Relaxed structures: I-42d AgAlSe2(101) on Fm-3m LiI(100)

2 cells of AgAlSe2(101) on 4 of LiI(100), with [010] along [001]; the film is strained by −0.1% and −3.8% in the plane and +1.8% along its normal. The learned potential PET-MAD placed the film on the substrate, for up to three pairs of terminations. DFT then relaxed up to 6 Å on each side of the interface, with the rest of the substrate held and the rest of the film rigid, and the same atoms of each slab alone.

The interface (16 Ag, 16 Al, 28 I, 28 Li and 32 Se atoms), relaxed in r2SCAN+rVV10:
120
Lattice="4.2215 4.2215 0 -8.443 8.443 0 0 0 53.76" pbc="T T F"
I -2.106 2.107 6.555
I -6.327 6.328 6.555
I -2.106 6.328 6.555
I -6.327 10.55 6.555
Li -4.216 4.223 6.821
Li 0.005 4.223 6.821
Li -8.438 8.444 6.821
Li -4.216 8.444 6.821
Li -2.097 2.118 9.484
Li -6.319 6.339 9.484
Li -2.097 6.339 9.484
Li -6.319 10.561 9.484
I -4.218 4.219 9.615
I 0.003 4.219 9.615
I -8.44 8.441 9.615
I -4.218 8.441 9.615
Li 0 0 12.534
I -2.111 2.111 12.534
I 2.111 2.111 12.534
Li -4.221 4.221 12.534
Li 0 4.221 12.534
I -6.332 6.332 12.534
I -2.111 6.332 12.534
Li -4.221 8.443 12.534
I 0 0 15.519
Li -2.111 2.111 15.519
Li 2.111 2.111 15.519
I -4.221 4.221 15.519
I 0 4.221 15.519
Li -6.332 6.332 15.519
Li -2.111 6.332 15.519
I -4.221 8.443 15.519
Li 0 0 18.504
I -2.111 2.111 18.504
I 2.111 2.111 18.504
Li -4.221 4.221 18.504
Li 0 4.221 18.504
I -6.332 6.332 18.504
I -2.111 6.332 18.504
Li -4.221 8.443 18.504
Li -2.119 2.137 21.426
I -0.071 4.305 21.381
Li -2.171 6.371 21.401
I -8.392 8.403 21.362
Li -2.097 10.516 21.518
Li -6.315 10.556 21.466
I -4.205 8.409 21.576
I -0.041 8.467 21.601
I -2.005 2.052 24.204
Li -0.005 4.301 24.201
Li -8.415 8.459 24.172
I 2.015 2.252 24.269
I -2.154 10.587 24.653
Li 0.145 8.198 24.802
Li -4.45 8.581 24.807
I -2.169 6.332 25.009
Se -5.227 9.254 27.335
Se 0.87 7.386 27.366
Ag -2.767 9.83 27.446
Ag -0.954 3.469 27.826
Ag -2.718 5.757 27.863
Ag -4.88 11.509 28.504
Se 1.104 4.009 29.092
Se -5.171 6.026 29.15
Al 0.692 6.381 29.463
Al -5.496 8.362 29.485
Se -1.586 6.609 30.129
Se -7.778 8.791 30.123
Al 0.227 2.588 30.83
Al -1.881 8.86 30.85
Se -2.098 2.78 31.282
Se -4.189 9.152 31.316
Ag -2.37 5.255 32.231
Ag -4.476 11.668 32.187
Se 1.402 3.137 32.835
Se -4.93 5.248 32.835
Ag 1.404 5.701 33.46
Ag -4.929 7.811 33.46
Se -1.064 5.945 34.382
Se -7.396 8.055 34.382
Al 0.859 1.935 34.822
Al -1.252 8.268 34.822
Se -1.381 2.301 35.505
Se -3.492 8.633 35.505
Al -1.75 4.542 36.18
Al -3.861 10.874 36.18
Se 2.261 2.624 36.622
Se -4.071 4.735 36.622
Ag 2.008 5.086 37.547
Ag -4.325 7.197 37.547
Se -0.556 5.096 38.169
Se -6.888 7.206 38.169
Ag -0.555 7.659 38.794
Ag -6.887 9.77 38.794
Se -0.911 1.571 39.717
Se -3.022 7.903 39.717
Al -1.099 3.893 40.156
Al -3.21 10.226 40.156
Se -3.339 4.259 40.839
Se -5.45 10.591 40.839
Al 2.624 4.389 41.515
Al -3.708 6.5 41.515
Se 0.303 4.582 41.956
Se -6.029 6.693 41.956
Ag 0.037 7.053 42.938
Ag -6.295 9.164 42.938
Se -0.436 0.734 43.5
Se -2.547 7.066 43.5
Ag -0.186 3.282 44.17
Ag -2.297 9.614 44.17
Se -2.732 3.6 44.98
Se -4.843 9.932 44.98
Al 3.202 3.822 45.548
Al -3.131 5.932 45.548
Al 0.256 6.21 46.127
Al -6.076 8.321 46.127
Se 0.992 4.02 46.385
Se -5.34 6.131 46.385
Se -1.687 6.709 47.225
Se -8.02 8.82 47.225

The strained slab of I-42d AgAlSe2(101) alone (16 Ag, 16 Al and 32 Se atoms), relaxed in r2SCAN+rVV10:
64
Lattice="4.2215 4.2215 0 -8.443 8.443 0 0 0 33.6" pbc="T T F"
Se 0.992 7.208 6.779
Se -5.341 9.319 6.779
Ag -0.863 3.304 7.373
Ag -2.975 9.636 7.374
Ag -2.838 5.198 8.072
Ag -4.95 11.531 8.072
Se 1.088 3.976 8.736
Se -5.244 6.086 8.736
Al 0.76 6.361 8.957
Al -5.573 8.471 8.958
Se -1.49 6.67 9.729
Se -7.823 8.781 9.729
Al 0.196 2.571 10.453
Al -1.915 8.904 10.453
Se -2.128 2.783 10.864
Se -4.238 9.115 10.864
Ag -2.355 5.274 11.793
Ag -4.465 11.607 11.793
Se 1.403 3.143 12.425
Se -4.929 5.254 12.425
Ag 1.404 5.706 13.05
Ag -4.928 7.817 13.05
Se -1.063 5.95 13.973
Se -7.396 8.061 13.973
Al 0.859 1.941 14.412
Al -1.252 8.273 14.412
Se -1.38 2.306 15.095
Se -3.491 8.639 15.095
Al -1.75 4.547 15.771
Al -3.86 10.879 15.771
Se 2.261 2.63 16.212
Se -4.071 4.74 16.212
Ag 2.008 5.092 17.138
Ag -4.324 7.203 17.138
Se -0.555 5.101 17.76
Se -6.888 7.212 17.76
Ag -0.554 7.664 18.385
Ag -6.886 9.775 18.385
Se -0.911 1.576 19.307
Se -3.022 7.909 19.307
Al -1.099 3.899 19.747
Al -3.21 10.231 19.747
Se -3.339 4.264 20.43
Se -5.449 10.597 20.43
Al 2.624 4.394 21.105
Al -3.708 6.505 21.105
Se 0.303 4.588 21.547
Se -6.029 6.699 21.547
Ag 0.037 7.058 22.528
Ag -6.295 9.169 22.528
Se -0.436 0.74 23.09
Se -2.547 7.072 23.09
Ag -0.186 3.287 23.76
Ag -2.297 9.62 23.76
Se -2.732 3.605 24.57
Se -4.843 9.938 24.57
Al 3.202 3.827 25.138
Al -3.13 5.938 25.138
Al 0.257 6.215 25.718
Al -6.076 8.326 25.718
Se 0.993 4.026 25.976
Se -5.34 6.137 25.976
Se -1.687 6.715 26.816
Se -8.019 8.826 26.816

The interface (16 Ag, 16 Al, 28 I, 28 Li and 32 Se atoms), relaxed in r2SCAN+rVV10:
120
Lattice="4.2215 4.2215 0 -8.443 8.443 0 0 0 56" pbc="T T F"
I -2.106 2.107 7.512
I -6.327 6.328 7.512
I -2.106 6.328 7.512
I -6.327 10.55 7.512
Li -4.216 4.223 7.778
Li 0.005 4.223 7.778
Li -8.438 8.444 7.778
Li -4.216 8.444 7.778
Li -2.097 2.118 10.441
Li -6.319 6.339 10.441
Li -2.097 6.339 10.441
Li -6.319 10.561 10.441
I -4.218 4.219 10.572
I 0.003 4.219 10.572
I -8.44 8.441 10.572
I -4.218 8.441 10.572
Li 0 0 13.491
I -2.111 2.111 13.491
I 2.111 2.111 13.491
Li -4.221 4.221 13.491
Li 0 4.221 13.491
I -6.332 6.332 13.491
I -2.111 6.332 13.491
Li -4.221 8.443 13.491
I 0 0 16.476
Li -2.111 2.111 16.476
Li 2.111 2.111 16.476
I -4.221 4.221 16.476
I 0 4.221 16.476
Li -6.332 6.332 16.476
Li -2.111 6.332 16.476
I -4.221 8.443 16.476
Li 0 0 19.461
I -2.111 2.111 19.461
I 2.111 2.111 19.461
Li -4.221 4.221 19.461
Li 0 4.221 19.461
I -6.332 6.332 19.461
I -2.111 6.332 19.461
Li -4.221 8.443 19.461
Li -2.17 10.606 22.237
I 0.015 4.199 22.33
Li 2.165 6.269 22.448
Li -2.198 6.379 22.366
I -0.092 8.495 22.392
I -8.391 8.421 22.546
I -4.246 8.46 22.517
Li -6.271 10.533 22.673
Li 0.086 4.154 25.099
I -2.084 6.208 25.181
Li 0.058 8.281 25.176
I 2.036 6.392 25.357
I 2.105 2.236 25.56
Li -0.167 0.289 25.884
Li -3.806 7.9 26.506
I -6.303 6.481 26.628
Se -0.112 1.075 28.572
Se -2.285 7.489 28.56
Al -2.649 9.726 29.12
Se -2.864 3.864 29.245
Se -4.97 10.1 29.335
Al -0.693 3.081 29.544
Al 3.224 3.827 30.197
Al -3.131 6.05 30.218
Se 0.904 4.322 30.692
Se -5.435 6.364 30.779
Ag 0.649 6.932 31.481
Ag -5.719 8.928 31.533
Se 0.151 0.243 32.206
Se -1.896 6.535 32.205
Ag 0.167 2.849 32.74
Ag -1.955 9.101 32.812
Se -2.326 3.08 33.757
Se -4.437 9.413 33.757
Al -2.514 5.403 34.197
Al -4.625 11.736 34.197
Se 1.579 3.658 34.879
Se -4.754 5.769 34.879
Al 1.209 5.899 35.555
Al -5.123 8.01 35.555
Se -1.112 6.092 35.996
Se -7.444 8.203 35.996
Ag 0.745 2.222 36.922
Ag -1.365 8.555 36.922
Se -1.818 2.232 37.544
Se -3.929 8.564 37.544
Ag -1.817 4.795 38.169
Ag -3.928 11.127 38.169
Se 2.048 2.928 39.091
Se -4.284 5.039 39.091
Al 1.86 5.251 39.531
Al -4.472 7.362 39.531
Se -0.38 5.616 40.214
Se -6.712 7.727 40.214
Al 1.362 1.525 40.889
Al -0.749 7.857 40.889
Se -0.959 1.718 41.331
Se -3.07 8.05 41.331
Ag -1.213 4.181 42.256
Ag -3.324 10.513 42.256
Se -3.776 4.19 42.879
Se -5.887 10.522 42.879
Ag 2.557 4.642 43.504
Ag -3.775 6.753 43.504
Se 0.081 4.887 44.431
Se -6.251 6.998 44.431
Al -0.125 7.209 44.853
Al -6.457 9.32 44.853
Se -0.257 1.297 45.556
Se -2.368 7.63 45.556
Al -0.557 3.546 46.336
Al -2.668 9.879 46.336
Se -2.943 3.877 46.571
Se -5.054 10.209 46.571
Ag 2.468 4.171 47.189
Ag -3.864 6.282 47.189
Ag 0.554 6.136 47.9
Ag -5.779 8.247 47.9
Se 0.29 3.771 48.517
Se -1.821 10.103 48.517

The strained slab of I-42d AgAlSe2(101) alone (16 Ag, 16 Al and 32 Se atoms), relaxed in r2SCAN+rVV10:
64
Lattice="4.2215 4.2215 0 -8.443 8.443 0 0 0 33.6" pbc="T T F"
Se -0.205 1.111 6.782
Se -2.314 7.442 6.782
Se -2.886 3.796 7.611
Se -4.995 10.128 7.612
Al -0.693 3.061 7.876
Al -2.803 9.391 7.876
Al 3.236 3.889 8.46
Al -3.096 6 8.46
Se 0.907 4.309 9.019
Se -5.424 6.418 9.019
Ag 0.587 6.88 9.837
Ag -5.745 8.991 9.837
Se 0.149 0.251 10.5
Se -1.962 6.583 10.5
Ag 0.167 2.847 11.059
Ag -1.944 9.179 11.059
Se -2.326 3.098 12.055
Se -4.436 9.43 12.055
Al -2.514 5.421 12.495
Al -4.625 11.753 12.495
Se 1.579 3.675 13.178
Se -4.753 5.786 13.178
Al 1.21 5.916 13.853
Al -5.122 8.027 13.853
Se -1.111 6.11 14.294
Se -7.444 8.22 14.294
Ag 0.746 2.24 15.22
Ag -1.365 8.572 15.22
Se -1.818 2.249 15.842
Se -3.928 8.581 15.842
Ag -1.816 4.812 16.467
Ag -3.927 11.144 16.467
Se 2.049 2.945 17.389
Se -4.284 5.056 17.389
Al 1.86 5.268 17.829
Al -4.472 7.379 17.829
Se -0.379 5.634 18.512
Se -6.712 7.744 18.512
Al 1.362 1.542 19.188
Al -0.748 7.875 19.188
Se -0.959 1.736 19.629
Se -3.07 8.068 19.629
Ag -1.212 4.198 20.554
Ag -3.323 10.53 20.554
Se -3.776 4.207 21.177
Se -5.887 10.539 21.177
Ag 2.558 4.66 21.802
Ag -3.775 6.77 21.802
Se 0.081 4.905 22.729
Se -6.251 7.015 22.729
Al -0.124 7.227 23.151
Al -6.457 9.338 23.151
Se -0.256 1.315 23.854
Se -2.367 7.647 23.854
Al -0.557 3.564 24.634
Al -2.668 9.896 24.634
Se -2.943 3.894 24.869
Se -5.054 10.226 24.869
Ag 2.468 4.189 25.487
Ag -3.864 6.3 25.487
Ag 0.554 6.154 26.198
Ag -5.778 8.265 26.198
Se 0.29 3.788 26.816
Se -1.821 10.12 26.816
